Relaxed crystal structures

BaLa2MnO6 (F-43m), relaxed in r2SCAN+U:
{"group": "F-43m", "cell": {"a": 8.362}, "sites": [["Ba", "4a", 0, 0, 0], ["La", "4b", 0.5, 0.5, 0.5], ["La", "4c", 0.25, 0.25, 0.25], ["Mn", "4d", 0.75, 0.75, 0.75], ["O", "24g", 0.5242, 0.25, 0.25]]}

BaLa2MnO6 (P21), relaxed in r2SCAN+U:
{"group": "P2_1", "cell": {"a": 5.847, "b": 5.886, "c": 8.419, "beta": 91.31}, "sites": [["Mn", "2a", 0.2405, 0, 0.7666], ["La", "2a", 0.737, 0.5048, 0.7393], ["La", "2a", 0.7478, 0.0444, -0.0002], ["Ba", "2a", 0.7684, 0.9788, 0.4962], ["O", "2a", 0.432, 0.2637, 0.8148], ["O", "2a", 0.0605, 0.7326, 0.7324], ["O", "2a", 0.9778, 0.1871, 0.7354], ["O", "2a", 0.502, 0.8087, 0.8158], ["O", "2a", 0.158, 0.9732, 0.9875], ["O", "2a", 0.3039, 0.0103, 0.5418]]}

BaLa2MnO6 (Cmcm), relaxed in r2SCAN+U:
{"group": "Cmcm", "cell": {"a": 3.822, "b": 27.197, "c": 5.898}, "sites": [["Ba", "4c", 0, 0.4475, 0.25], ["La", "4c", 0, 0.6399, 0.25], ["La", "4c", 0, 0.7788, 0.25], ["Mn", "4c", 0, 0.0493, 0.25], ["O", "4a", 0, 0, 0], ["O", "4c", 0, 0.5485, 0.25], ["O", "8f", 0, 0.1018, 0.0346], ["O", "8f", 0, 0.2921, 0.502]]}

BaLa2MnO6 (Immm), relaxed in r2SCAN+U:
{"group": "Immm", "cell": {"a": 3.766, "b": 27.831, "c": 5.904}, "sites": [["Mn", "4g", 0, 0.0504, 0], ["Ba", "4g", 0, 0.5609, 0], ["La", "4h", 0, 0.6414, 0.5], ["La", "4h", 0, 0.2222, 0.5], ["O", "4i", 0, 0, 0.2232], ["O", "4h", 0, 0.5547, 0.5], ["O", "8l", 0, 0.1033, 0.2243], ["O", "8l", 0, 0.7082, 0.7476]]}

BaLa2MnO6 (Cm), relaxed in r2SCAN+U:
{"group": "Cm", "cell": {"a": 13.763, "b": 3.723, "c": 6.356, "beta": 101.59}, "sites": [["Mn", "2a", 0, 0, 0], ["O", "2a", 0.0927, 0, 0.2569], ["O", "2a", 0.1868, 0, 0.8885], ["O", "2a", 0.8733, 0, 0.0388], ["O", "2a", 0.9539, 0, 0.7004], ["O", "2a", 0.0184, 0.5, -0.0255], ["Ba", "2a", 1.0686, 0.5, 0.5639], ["La", "2a", 0.2041, 0.5, 0.1409], ["La", "2a", 0.8302, 0.5, 0.7314], ["O", "2a", 0.2533, 0.5, 0.511]]}

BaLa2MnO6 (C2/m), relaxed in r2SCAN+U:
{"group": "C2/m", "cell": {"a": 11.983, "b": 6.045, "c": 9.37, "beta": 106.68}, "sites": [["Mn", "4g", 0, 0.2568, 0], ["La", "4i", 0.2601, 0, 0.1886], ["Ba", "4i", 0.9836, 0, 0.3222], ["La", "4i", 0.1821, 0.5, 0.3912], ["O", "8j", 0.1059, 0.2448, 0.1932], ["O", "4i", 0.0914, 0, 0.9545], ["O", "4i", 0.0834, 0.5, 0.941], ["O", "8j", 0.1647, 0.2555, 0.5969]]}

BaLa2MnO6 (Cmc21), relaxed in r2SCAN+U:
{"group": "Cmc2_1", "cell": {"a": 3.835, "b": 27.338, "c": 5.951}, "sites": [["La", "4a", 0, 0.4357, 0.25], ["La", "4a", 0, 0.6355, 0.2734], ["Ba", "4a", 0, 0.7959, 0.315], ["Mn", "4a", 0, 0.0427, 0.1962], ["O", "4a", 0, 0.015, 0.8694], ["O", "4a", 0, 0.5406, 0.1706], ["O", "4a", 0, 0.1032, 0.0258], ["O", "4a", 0, 0.0807, 0.4486], ["O", "4a", 0, 0.2898, 0.6307], ["O", "4a", 0, 0.3514, 0.1494]]}

BaLaYMnO6 (Cmcm), relaxed in r2SCAN+U:
{"group": "Cmcm", "cell": {"a": 3.724, "b": 27.362, "c": 5.762}, "sites": [["Ba", "4c", 0, 0.447, 0.25], ["La", "4c", 0, 0.6414, 0.25], ["Y", "4c", 0, 0.7726, 0.25], ["Mn", "4c", 0, 0.0496, 0.25], ["O", "4a", 0, 0, 0], ["O", "4c", 0, 0.5496, 0.25], ["O", "8f", 0, 0.1024, 0.0311], ["O", "8f", 0, 0.2896, 0.4941]]}

BaLaYMnO6 (P21), relaxed in r2SCAN+U:
{"group": "P2_1", "cell": {"a": 5.76, "b": 5.743, "c": 8.16, "beta": 90.47}, "sites": [["Mn", "2a", 0.2444, 0, 0.7617], ["Y", "2a", 0.7444, 0.5024, 0.7438], ["La", "2a", 0.7525, 0.025, 0.0007], ["Ba", "2a", 0.7603, 0.9911, 0.4983], ["O", "2a", 0.4591, 0.2542, 0.8019], ["O", "2a", 0.0388, 0.7437, 0.7404], ["O", "2a", 0.9936, 0.2111, 0.7419], ["O", "2a", 0.4983, 0.7864, 0.8019], ["O", "2a", 0.1785, 0.9857, 0.9901], ["O", "2a", 0.292, 0.003, 0.5275]]}

BaLa2MnO6 (P21), relaxed in r2SCAN+U:
{"group": "P2_1", "cell": {"a": 8.734, "b": 5.84, "c": 11.663, "beta": 91.4}, "sites": [["Ba", "2a", 0.0244, 0, 0.3833], ["Ba", "2a", 0.1413, 0.0281, 0.0621], ["La", "2a", 0.244, -0.0004, 0.6616], ["La", "2a", 0.2745, 0.4906, 0.8751], ["La", "2a", 0.4334, 0.5172, 0.1494], ["La", "2a", 0.4707, 0.033, 0.3849], ["Mn", "2a", 0.0778, 0.5138, 0.215], ["Mn", "2a", 0.2555, 0.4907, 0.4039], ["O", "2a", 0.0339, 0.5018, 0.3781], ["O", "2a", 0.0655, 0.7835, 0.8193], ["O", "2a", 0.0691, 0.2459, 0.8107], ["O", "2a", 0.1538, 0.539, 0.0648], ["O", "2a", 0.2376, 0.2893, 0.263], ["O", "2a", 0.2421, 0.232, 0.4954], ["O", "2a", 0.2437, 0.7271, 0.2776], ["O", "2a", 0.253, 0.6975, 0.5236], ["O", "2a", 0.4035, 0.28, 0.743], ["O", "2a", 0.4046, 0.7502, 0.7675], ["O", "2a", 0.4183, 0.2226, 0.9944], ["O", "2a", 0.4671, 0.4684, 0.4158]]}

SrLa2MnO6 (P21), relaxed in r2SCAN+U:
{"group": "P2_1", "cell": {"a": 8.794, "b": 5.722, "c": 11.666, "beta": 87.35}, "sites": [["Sr", "2a", 0.0311, 0, 0.3937], ["Sr", "2a", 0.181, 0.0175, 0.1168], ["La", "2a", 0.2344, -0.0167, 0.666], ["La", "2a", 0.2333, 0.4751, 0.8796], ["La", "2a", 0.4539, 0.5117, 0.1412], ["La", "2a", 0.4799, 0.014, 0.3801], ["Mn", "2a", 0.0991, 0.5197, 0.2283], ["Mn", "2a", 0.2632, 0.4704, 0.4128], ["O", "2a", 0.0435, 0.4831, 0.3916], ["O", "2a", 0.0343, 0.778, 0.8085], ["O", "2a", 0.0443, 0.2592, 0.7818], ["O", "2a", 0.1831, 0.5837, 0.0801], ["O", "2a", 0.2567, 0.2888, 0.2664], ["O", "2a", 0.2456, 0.1896, 0.4895], ["O", "2a", 0.2575, 0.7363, 0.294], ["O", "2a", 0.2473, 0.6473, 0.5445], ["O", "2a", 0.3863, 0.2626, 0.7512], ["O", "2a", 0.3855, 0.7382, 0.783], ["O", "2a", 0.384, 0.205, 0.9987], ["O", "2a", 0.4737, 0.4551, 0.419]]}
